Relaxed structures from a DFT study of these cases:
- (dimethylamino)dimethyl(octyl)silane adsorbed on amorphous Si3N4 with 4.3 NH2 and 4.3 NH per nm²
- the reaction N-H* + SiMe2(nOct)(NMe2) → N-SiMe2(nOct)* + HNMe2 (SiMe2(nOct)(NMe2) = (dimethylamino)dimethyl(octyl)silane) on amorphous Si3N4 with 4.3 NH2 and 4.3 NH per nm²

They can include metastable forms and reference structures, such as a clean host or a free molecule. Learned potentials proposed many of the starting structures, and made any amorphous part.

A slab (C12H85N93Si63), relaxed in r2SCAN+rVV10 with the first 78 atoms held:
253
Lattice="14.8504 0 0 -0.2059 15.6823 0 0 0 32.5" pbc="T T F"
H 13.02 4.703 6
H 5.492 12.544 6
H 11.577 2.737 6.169
H 2.224 5.796 6.18
H 4.048 10.578 6.169
H 9.546 13.637 6.18
H 4.895 0.087 6.398
H 6.408 2.757 6.418
H 12.217 7.928 6.398
H 13.73 10.598 6.418
H 0.223 4.558 6.589
H 7.545 12.399 6.589
H 4.157 3.87 6.727
H 11.479 11.711 6.727
H 0.017 7.137 6.786
H 7.34 14.978 6.786
Si 12.192 3.86 6.898
Si 4.664 11.701 6.898
H 9.923 7.277 7.009
H 2.395 15.118 7.009
H 13.265 0.943 7.178
H 5.736 8.784 7.178
N 12.342 7.451 7.282
N 4.814 15.292 7.282
H 1.965 1.413 7.474
N 8.97 2.868 7.483
N 0.587 4.529 7.536
Si 2.178 5.07 7.478
H 9.287 9.254 7.474
N 1.441 10.709 7.483
N 7.909 12.37 7.536
Si 9.501 12.911 7.478
N 3.631 4.099 7.553
H 8.647 6.42 7.608
H 5.314 6.986 7.606
N 10.953 11.94 7.553
H 1.118 14.262 7.608
H 12.636 14.827 7.606
Si 7.124 2.7 7.714
N 10.98 4.927 7.706
Si 14.446 10.541 7.714
N 3.452 12.768 7.706
N 5.484 6.014 7.828
N 12.807 13.855 7.828
Si 10.975 6.671 7.867
Si 13.918 7.426 7.882
Si 3.447 14.512 7.867
Si 6.389 15.267 7.882
N 8.33 5.551 8.019
N 0.802 13.392 8.019
N 13.073 3.293 8.276
N 5.545 11.134 8.276
N 2.119 1.667 8.433
Si 9.514 4.366 8.401
N 9.441 9.508 8.433
Si 1.986 12.207 8.401
N 6.909 1.189 8.522
Si 13.011 1.568 8.501
N 14.232 9.03 8.522
Si 5.483 9.41 8.501
Si 4.238 5.205 8.708
Si 11.56 13.046 8.708
Si 14.318 4.451 8.774
Si 6.811 5.541 8.783
N 2.79 6.118 8.84
Si 6.79 12.292 8.774
Si 14.133 13.382 8.783
N 10.112 13.959 8.84
Si 9.845 1.893 8.914
N 6.641 3.792 8.904
Si 2.317 9.734 8.914
N 13.964 11.633 8.904
N 11.346 1.037 8.985
N 3.818 8.878 8.985
N 14.023 6.166 9.137
N 6.495 14.007 9.137
N 10.729 7.092 9.543
N 3.201 14.934 9.543
Si 3.139 1.027 9.628
N 14.389 1.165 9.555
Si 0.962 2.193 9.616
Si 10.462 8.867 9.627
N 6.859 9.01 9.562
Si 8.285 10.034 9.616
N 9.86 3.391 9.788
Si 2.904 7.546 9.837
N 2.334 11.232 9.788
Si 10.223 15.386 9.837
N 9.027 0.711 9.892
N 1.5 8.549 9.891
N 4.623 1.684 10.001
Si 5.543 3.096 10.04
N 0.445 3.789 9.999
N 11.946 9.525 9.998
Si 12.866 10.937 10.039
N 7.773 11.632 9.994
Si 7.381 1.086 10.217
Si 14.705 8.925 10.216
N 4.677 4.534 10.341
N 6.419 6.386 10.318
N 12 12.375 10.343
N 13.744 14.224 10.315
N 2.149 1.867 10.808
Si 13.798 6.343 10.824
N 9.471 9.707 10.807
Si 6.269 14.187 10.822
Si 14.512 0.03 10.893
Si 6.984 7.874 10.898
N 6.79 2.486 11.097
Si 11.023 6.26 11.101
N 14.112 10.324 11.094
Si 3.493 14.101 11.101
N 6.357 0.114 11.256
N 12.508 5.325 11.274
N 13.68 7.953 11.253
N 4.979 13.168 11.269
Si 10.182 3.418 11.451
Si 5.718 5.369 11.51
N 3.523 7.372 11.456
Si 2.657 11.258 11.45
Si 13.043 13.209 11.511
N 10.837 15.207 11.455
Si 4.924 1.014 11.617
Si 0.698 4.338 11.624
N 0.391 5.973 11.594
N 8.425 7.311 11.617
Si 12.25 8.856 11.614
Si 8.028 12.184 11.616
N 7.716 13.819 11.589
N 0.896 15.151 11.617
N 11.707 2.661 11.83
N 9.952 5.096 11.758
N 4.184 10.506 11.834
N 2.424 12.936 11.76
N 11.076 7.674 12.139
N 3.545 15.514 12.143
N 2.303 4.33 12.247
N 9.631 12.172 12.235
N 13.684 0.744 12.254
Si 11.935 0.944 12.269
Si 2.688 2.664 12.263
N 6.163 8.588 12.269
Si 4.413 8.791 12.275
Si 10.015 10.506 12.26
Si 12.734 3.979 12.399
N 7.162 4.756 12.383
Si 8.519 5.786 12.426
Si 5.212 11.827 12.398
N 14.485 12.593 12.378
Si 0.989 13.625 12.426
N 9.084 2.662 12.525
Si 7.444 3.071 12.546
Si 3.099 5.927 12.534
H 0.535 6.46 12.473
N 1.557 10.492 12.514
Si -0.081 10.909 12.541
Si 10.425 13.764 12.54
H 7.85 14.305 12.468
N 4.339 2.338 12.587
N 14.395 3.462 12.587
N 11.663 10.18 12.582
N 6.874 11.308 12.575
Si 2.14 0.118 12.842
Si 9.468 7.963 12.835
N 4.746 5.653 12.896
N 12.075 13.503 12.898
Si 14.687 1.873 13.228
H 9.497 2.058 13.228
Si 7.169 9.728 13.225
H 1.969 9.906 13.232
N 1.618 1.704 13.316
N 8.944 9.547 13.316
H 4.793 2.599 13.456
H 12.12 10.435 13.451
H 5.055 5.121 13.697
H 12.406 13.022 13.721
N 2.125 6.507 13.815
N 9.465 14.304 13.847
N 11.311 0.919 13.896
N 9.006 6.645 13.878
N 3.818 8.764 13.912
N 1.468 14.481 13.88
N 6.745 2.496 14.035
N 12.294 4.564 13.964
N 14.072 10.337 14.029
N 4.791 12.421 13.958
H 11.36 4.94 14.06
H 3.877 12.835 14.071
H 6.807 1.497 14.202
H 2.217 7.446 14.17
H 14.177 9.349 14.228
H 9.466 15.253 14.185
H 11.542 0.07 14.402
H 11.742 1.68 14.415
H 1.66 5.861 14.431
H 4.098 7.931 14.42
H 4.217 9.551 14.417
H 8.907 13.656 14.377
H 9.594 6.265 14.606
H 2.033 14.104 14.626
H 12.516 3.951 14.738
H 5.038 11.841 14.748
N 14.02 1.76 14.808
N 6.525 9.681 14.832
H 14.368 10.859 14.844
H 7.104 2.974 14.853
H 13.865 0.802 15.099
H 6.01 6.519 15.1
H 0.403 4.44 15.194
H 6.366 8.743 15.179
H 7.129 10.155 15.495
H 14.528 2.242 15.553
H 7.961 4.977 15.641
H 3.878 5.386 15.853
H 2.128 2.85 15.973
H 5.269 4.316 16.027
H 10.215 3.744 16.108
C 5.752 6.441 16.164
C 0.213 4.633 16.26
H 14.033 4.982 16.332
C 4.825 5.25 16.382
H 5.209 7.357 16.428
H 0.872 5.452 16.59
H 12.459 2.56 16.683
C 7.888 5.143 16.724
H 7.649 7.267 16.721
H 9.788 6.136 16.848
C 1.802 2.993 17.011
N 0.415 3.424 17.038
C 7.044 6.389 16.973
H 12.048 5.043 17.133
C 10.157 4.038 17.166
H 7.397 4.261 17.152
C 9.286 5.277 17.314
H 4.598 5.121 17.444
H 1.919 2.039 17.525
H 2.478 3.725 17.479
C 12.418 2.974 17.698
H 9.688 3.195 17.688
C 11.567 4.246 17.713
H 6.816 6.461 18.043
H 14.684 0.636 18.25
H 11.906 2.211 18.3
Si 14.183 3.068 18.353
H 9.203 5.53 18.378
H 11.495 4.629 18.737
C 14.665 1.396 19.034
H 14.038 5.352 19.336
H 0.794 1.405 19.518
C 14.272 4.354 19.715
H 13.935 1.08 19.783
H 0.422 4.391 20.153
H 13.564 4.136 20.519

A slab (C12H85N93Si63), relaxed in r2SCAN+rVV10 with the first 78 atoms held:
253
Lattice="14.8504 0 0 -0.2059 15.6823 0 0 0 32.5" pbc="T T F"
H 13.02 4.703 6
H 5.492 12.544 6
H 11.577 2.737 6.169
H 2.224 5.796 6.18
H 4.048 10.578 6.169
H 9.546 13.637 6.18
H 4.895 0.087 6.398
H 6.408 2.757 6.418
H 12.217 7.928 6.398
H 13.73 10.598 6.418
H 0.223 4.558 6.589
H 7.545 12.399 6.589
H 4.157 3.87 6.727
H 11.479 11.711 6.727
H 0.017 7.137 6.786
H 7.34 14.978 6.786
Si 12.192 3.86 6.898
Si 4.664 11.701 6.898
H 9.923 7.277 7.009
H 2.395 15.118 7.009
H 13.265 0.943 7.178
H 5.736 8.784 7.178
N 12.342 7.451 7.282
N 4.814 15.292 7.282
H 1.965 1.413 7.474
N 8.97 2.868 7.483
N 0.587 4.529 7.536
Si 2.178 5.07 7.478
H 9.287 9.254 7.474
N 1.441 10.709 7.483
N 7.909 12.37 7.536
Si 9.501 12.911 7.478
N 3.631 4.099 7.553
H 8.647 6.42 7.608
H 5.314 6.986 7.606
N 10.953 11.94 7.553
H 1.118 14.262 7.608
H 12.636 14.827 7.606
Si 7.124 2.7 7.714
N 10.98 4.927 7.706
Si 14.446 10.541 7.714
N 3.452 12.768 7.706
N 5.484 6.014 7.828
N 12.807 13.855 7.828
Si 10.975 6.671 7.867
Si 13.918 7.426 7.882
Si 3.447 14.512 7.867
Si 6.389 15.267 7.882
N 8.33 5.551 8.019
N 0.802 13.392 8.019
N 13.073 3.293 8.276
N 5.545 11.134 8.276
N 2.119 1.667 8.433
Si 9.514 4.366 8.401
N 9.441 9.508 8.433
Si 1.986 12.207 8.401
N 6.909 1.189 8.522
Si 13.011 1.568 8.501
N 14.232 9.03 8.522
Si 5.483 9.41 8.501
Si 4.238 5.205 8.708
Si 11.56 13.046 8.708
Si 14.318 4.451 8.774
Si 6.811 5.541 8.783
N 2.79 6.118 8.84
Si 6.79 12.292 8.774
Si 14.133 13.382 8.783
N 10.112 13.959 8.84
Si 9.845 1.893 8.914
N 6.641 3.792 8.904
Si 2.317 9.734 8.914
N 13.964 11.633 8.904
N 11.346 1.037 8.985
N 3.818 8.878 8.985
N 14.023 6.166 9.137
N 6.495 14.007 9.137
N 10.729 7.092 9.543
N 3.201 14.934 9.543
Si 3.14 1.027 9.628
N 14.391 1.178 9.558
Si 0.966 2.2 9.614
Si 10.459 8.866 9.632
N 6.858 9.009 9.561
Si 8.284 10.034 9.617
N 9.859 3.392 9.786
Si 2.899 7.545 9.839
N 2.321 11.232 9.79
Si 10.228 15.386 9.836
N 9.03 0.708 9.892
N 1.498 8.555 9.897
N 4.626 1.682 9.998
Si 5.544 3.094 10.039
N 0.451 3.796 9.997
N 11.943 9.527 9.992
Si 12.856 10.94 10.035
N 7.768 11.631 9.999
Si 7.384 1.082 10.215
Si 14.698 8.926 10.222
N 4.679 4.533 10.344
N 6.42 6.385 10.315
N 12 12.382 10.341
N 13.735 14.247 10.302
N 2.154 1.874 10.805
Si 13.801 6.34 10.823
N 9.467 9.707 10.812
Si 6.275 14.182 10.824
Si 14.52 0.041 10.89
Si 6.983 7.873 10.897
N 6.792 2.48 11.094
Si 11.027 6.263 11.1
N 14.069 10.312 11.123
Si 3.502 14.099 11.099
N 6.361 0.109 11.254
N 12.512 5.324 11.276
N 13.678 7.946 11.252
N 4.985 13.162 11.268
Si 10.189 3.417 11.445
Si 5.726 5.365 11.51
N 3.514 7.365 11.458
Si 2.641 11.254 11.453
Si 13.046 13.227 11.498
N 10.854 15.208 11.452
Si 4.932 1.014 11.613
Si 0.711 4.343 11.62
N 0.399 5.977 11.592
N 8.423 7.308 11.618
Si 12.261 8.871 11.617
Si 8.025 12.179 11.625
N 7.718 13.813 11.593
N 0.909 15.162 11.603
N 11.717 2.658 11.812
N 9.961 5.095 11.76
N 4.168 10.493 11.817
N 2.436 12.936 11.759
N 11.074 7.682 12.127
N 3.554 15.513 12.139
N 2.315 4.33 12.238
N 13.699 0.749 12.263
Si 11.948 0.948 12.266
Si 2.699 2.666 12.26
N 6.153 8.586 12.264
Si 4.402 8.783 12.271
Si 10.006 10.499 12.273
N 9.628 12.168 12.253
N 14.502 12.617 12.319
Si 12.742 3.972 12.391
N 7.17 4.749 12.372
Si 8.523 5.781 12.423
Si 5.198 11.81 12.386
Si 1 13.636 12.406
N 9.093 2.656 12.516
Si 7.453 3.066 12.538
Si 3.112 5.919 12.542
H 0.539 6.473 12.465
N 1.533 10.507 12.528
Si 10.432 13.765 12.537
H 7.874 14.307 12.466
N 4.347 2.336 12.584
N 14.407 3.466 12.583
N 11.638 10.149 12.621
Si -0.104 10.937 12.551
N 6.863 11.305 12.585
Si 2.151 0.121 12.835
Si 9.465 7.958 12.838
N 4.762 5.661 12.896
N 12.083 13.492 12.895
Si 14.705 1.881 13.224
H 9.503 2.055 13.222
Si 7.156 9.718 13.227
H 1.937 9.898 13.231
N 1.629 1.705 13.315
N 8.929 9.539 13.32
H 12.171 10.616 13.348
H 4.804 2.596 13.452
H 5.096 5.187 13.723
H 12.419 13.002 13.712
N 9.456 14.36 13.803
N 11.348 0.938 13.901
N 2.163 6.459 13.855
N 9.003 6.636 13.878
N 3.79 8.767 13.902
N 1.469 14.485 13.869
N 6.755 2.493 14.023
N 12.305 4.519 13.965
N 4.74 12.363 13.953
H 11.355 4.83 14.108
N 14.003 10.55 14.056
H 3.789 12.682 14.072
H 9.519 15.311 14.131
H 6.819 1.498 14.203
H 2.137 7.416 14.168
H 11.6 0.105 14.421
H 11.747 1.726 14.403
H 1.584 5.819 14.372
H 4.024 7.926 14.419
H 4.194 9.545 14.414
H 13.774 9.631 14.424
H 8.971 13.73 14.418
H 11.916 7.241 14.491
H 14.255 7.289 14.487
H 9.575 6.254 14.616
H 2.045 14.105 14.606
H 12.622 3.947 14.737
H 5.028 11.776 14.726
N 14.071 1.808 14.837
H 7.079 2.986 14.846
N 6.511 9.651 14.835
H 14.329 11.126 14.82
H 4.866 15.186 14.76
H 6.774 13.595 15.12
H 13.917 0.858 15.156
H 6.363 8.705 15.165
H 14.692 2.252 15.504
C 11.843 7.518 15.545
H 7.118 10.113 15.503
H 8.705 11.875 15.456
C 14.24 7.44 15.573
H 10.975 8.168 15.668
C 4.876 15.433 15.825
H 0.301 7.975 15.855
H 10.749 10.321 15.91
H 5.683 0.653 15.965
H 14.27 6.44 16.035
N 13.061 8.204 15.956
H 4.059 0.001 16.119
H 11.666 6.587 16.114
C 6.829 13.856 16.184
H 7.514 14.711 16.271
C 8.763 12.213 16.501
H 9.453 13.066 16.508
H 4.767 13.413 16.557
C 5.437 14.276 16.64
C 10.766 10.687 16.944
H 11.408 11.576 16.938
H 6.679 11.843 16.92
H 0.416 10.089 17.045
H 13.937 11.251 16.984
C 7.389 12.678 16.974
H 8.703 10.215 17.316
C 9.354 11.098 17.354
Si 13.074 8.981 17.517
C 14.322 10.376 17.512
H 5.463 14.542 17.704
C 11.356 9.631 17.885
H 10.673 8.775 17.951
H 7.45 12.948 18.036
H 9.366 11.418 18.403
H 14.548 10.687 18.536
H 14.563 7.38 18.716
H 12.874 6.899 18.869
C 13.548 7.76 18.86
H 11.392 10.042 18.903
H 13.51 8.22 19.85

A slab (C12H85N93Si63), relaxed in r2SCAN+rVV10 with the first 78 atoms held:
253
Lattice="14.8504 0 0 -0.2059 15.6823 0 0 0 32.5" pbc="T T F"
H 13.02 4.703 6
H 5.492 12.544 6
H 11.577 2.737 6.169
H 2.224 5.796 6.18
H 4.048 10.578 6.169
H 9.546 13.637 6.18
H 4.895 0.087 6.398
H 6.408 2.757 6.418
H 12.217 7.928 6.398
H 13.73 10.598 6.418
H 0.223 4.558 6.589
H 7.545 12.399 6.589
H 4.157 3.87 6.727
H 11.479 11.711 6.727
H 0.017 7.137 6.786
H 7.34 14.978 6.786
Si 12.192 3.86 6.898
Si 4.664 11.701 6.898
H 9.923 7.277 7.009
H 2.395 15.118 7.009
H 13.265 0.943 7.178
H 5.736 8.784 7.178
N 12.342 7.451 7.282
N 4.814 15.292 7.282
H 1.965 1.413 7.474
N 8.97 2.868 7.483
N 0.587 4.529 7.536
Si 2.178 5.07 7.478
H 9.287 9.254 7.474
N 1.441 10.709 7.483
N 7.909 12.37 7.536
Si 9.501 12.911 7.478
N 3.631 4.099 7.553
H 8.647 6.42 7.608
H 5.314 6.986 7.606
N 10.953 11.94 7.553
H 1.118 14.262 7.608
H 12.636 14.827 7.606
Si 7.124 2.7 7.714
N 10.98 4.927 7.706
Si 14.446 10.541 7.714
N 3.452 12.768 7.706
N 5.484 6.014 7.828
N 12.807 13.855 7.828
Si 10.975 6.671 7.867
Si 13.918 7.426 7.882
Si 3.447 14.512 7.867
Si 6.389 15.267 7.882
N 8.33 5.551 8.019
N 0.802 13.392 8.019
N 13.073 3.293 8.276
N 5.545 11.134 8.276
N 2.119 1.667 8.433
Si 9.514 4.366 8.401
N 9.441 9.508 8.433
Si 1.986 12.207 8.401
N 6.909 1.189 8.522
Si 13.011 1.568 8.501
N 14.232 9.03 8.522
Si 5.483 9.41 8.501
Si 4.238 5.205 8.708
Si 11.56 13.046 8.708
Si 14.318 4.451 8.774
Si 6.811 5.541 8.783
N 2.79 6.118 8.84
Si 6.79 12.292 8.774
Si 14.133 13.382 8.783
N 10.112 13.959 8.84
Si 9.845 1.893 8.914
N 6.641 3.792 8.904
Si 2.317 9.734 8.914
N 13.964 11.633 8.904
N 11.346 1.037 8.985
N 3.818 8.878 8.985
N 14.023 6.166 9.137
N 6.495 14.007 9.137
N 10.729 7.092 9.543
N 3.201 14.934 9.543
Si 3.139 1.026 9.629
N 14.385 1.171 9.566
Si 0.963 2.194 9.617
Si 10.451 8.86 9.638
N 6.853 9.006 9.562
Si 8.278 10.029 9.612
N 9.859 3.392 9.786
Si 2.896 7.545 9.84
N 2.326 11.233 9.789
Si 10.224 15.386 9.842
N 9.028 0.708 9.891
N 1.493 8.559 9.897
N 4.625 1.681 10.001
Si 5.543 3.095 10.04
N 0.449 3.793 9.997
N 11.929 9.534 9.992
Si 12.846 10.935 10.008
N 7.768 11.629 9.994
Si 7.383 1.086 10.216
Si 14.689 8.915 10.218
N 4.677 4.533 10.343
N 6.423 6.381 10.317
N 11.999 12.376 10.341
N 13.747 14.228 10.306
N 2.148 1.864 10.809
Si 13.799 6.335 10.82
N 9.447 9.691 10.812
Si 6.279 14.183 10.824
Si 14.512 0.03 10.899
Si 6.984 7.869 10.899
N 6.792 2.483 11.095
Si 11.034 6.288 11.111
N 14.014 10.292 11.136
Si 3.505 14.102 11.099
N 13.67 7.937 11.229
N 6.363 0.11 11.257
N 12.507 5.33 11.279
N 4.99 13.164 11.268
Si 10.191 3.429 11.445
Si 5.722 5.364 11.512
N 3.506 7.367 11.458
Si 2.66 11.262 11.452
Si 13.08 13.186 11.49
N 10.833 15.205 11.466
Si 4.93 1.013 11.619
Si 0.705 4.337 11.623
N 0.394 5.973 11.6
N 8.424 7.306 11.623
Si 12.297 8.914 11.631
Si 8.026 12.17 11.617
N 7.726 13.81 11.599
N 0.897 15.147 11.617
N 11.715 2.667 11.821
N 9.966 5.108 11.754
N 4.184 10.5 11.823
N 2.442 12.938 11.759
N 11.083 7.722 12.139
N 3.549 15.512 12.142
N 2.308 4.323 12.239
N 9.633 12.147 12.23
N 13.678 0.729 12.274
Si 11.928 0.955 12.271
Si 2.69 2.659 12.265
N 6.152 8.578 12.265
Si 4.403 8.783 12.27
Si 9.983 10.47 12.276
N 14.519 12.568 12.327
Si 12.739 3.984 12.401
N 7.166 4.752 12.381
Si 8.525 5.778 12.419
Si 5.211 11.818 12.395
Si 1.004 13.616 12.418
N 9.092 2.663 12.512
Si 7.451 3.067 12.543
Si 3.101 5.917 12.547
H 0.489 6.464 12.481
N 1.564 10.514 12.528
Si 10.438 13.733 12.527
H 7.836 14.286 12.486
N 4.338 2.334 12.586
N 14.4 3.455 12.577
Si -0.082 10.875 12.558
N 6.873 11.294 12.578
N 11.629 10.154 12.695
Si 2.142 0.112 12.843
Si 9.468 7.949 12.847
H 12.08 11.055 12.836
N 4.753 5.656 12.89
N 12.078 13.347 12.86
H 1.942 9.783 13.123
Si 14.69 1.874 13.23
H 9.514 2.089 13.234
Si 7.151 9.709 13.228
N 1.616 1.696 13.318
N 8.92 9.524 13.327
H 4.803 2.6 13.447
H 5.097 5.245 13.745
H 12.503 13.368 13.773
N 11.3 0.966 13.894
N 2.18 6.435 13.89
N 9.012 6.624 13.877
N 3.77 8.767 13.889
N 9.544 14.284 13.873
N 1.464 14.472 13.877
N 6.752 2.485 14.021
N 12.316 4.566 13.961
N 14.196 10.122 13.98
N 4.793 12.407 13.957
H 11.42 5.012 14.088
H 3.876 12.81 14.081
H 9.454 15.253 14.129
H 6.877 1.504 14.24
H 2.069 7.401 14.154
H 13.222 9.995 14.202
H 1.528 5.805 14.327
H 11.481 0.135 14.444
H 11.708 1.746 14.402
H 3.962 7.925 14.418
H 4.141 9.552 14.415
H 8.977 13.646 14.407
H 9.59 6.242 14.611
H 2.021 14.094 14.629
H 5.057 11.831 14.745
N 14.039 1.81 14.832
H 6.973 3.029 14.844
H 12.581 4.01 14.762
N 6.503 9.641 14.832
H -0.076 10.146 14.805
H 6.888 5.383 15.128
H 6.284 8.7 15.137
H 13.842 0.872 15.158
H 14.641 2.254 15.515
H 7.118 10.054 15.524
H 10.888 12.077 15.633
H 13.345 12.153 15.589
H 12.062 14.372 15.607
H 9.623 9.864 15.923
H 12.106 9.912 15.978
H 5.465 4.841 16.056
C 6.361 5.468 16.083
H 6.037 6.509 16.16
H 10.867 7.748 16.243
H 13.726 14.496 16.209
H 8.379 7.653 16.276
C 12.744 14.059 16.404
H 8.55 2.957 16.504
C 12.817 12.538 16.469
H 9.713 5.52 16.564
C 11.446 11.876 16.557
C 11.524 10.373 16.785
C 10.169 9.682 16.857
C 10.295 8.18 17.075
C 8.958 7.456 17.185
H 7.033 2.542 17.327
H 13.42 12.241 17.334
H 12.357 14.478 17.335
C 7.929 3.166 17.38
C 9.109 5.945 17.378
H 10.869 12.337 17.369
Si 7.495 4.988 17.49
H 9.576 10.123 17.669
H 12.082 10.177 17.71
H 8.385 7.877 18.021
H 10.886 7.987 17.979
H 4.993 6.278 18.199
H 8.5 2.84 18.253
H 9.693 5.747 18.288
N 6.672 5.29 18.981
C 5.536 6.171 19.138
H 5.827 7.177 19.481
H 4.836 5.766 19.88
H 8.213 4.392 20.092
C 7.37 5.073 20.23
H 7.765 6.008 20.657
H 6.704 4.626 20.978
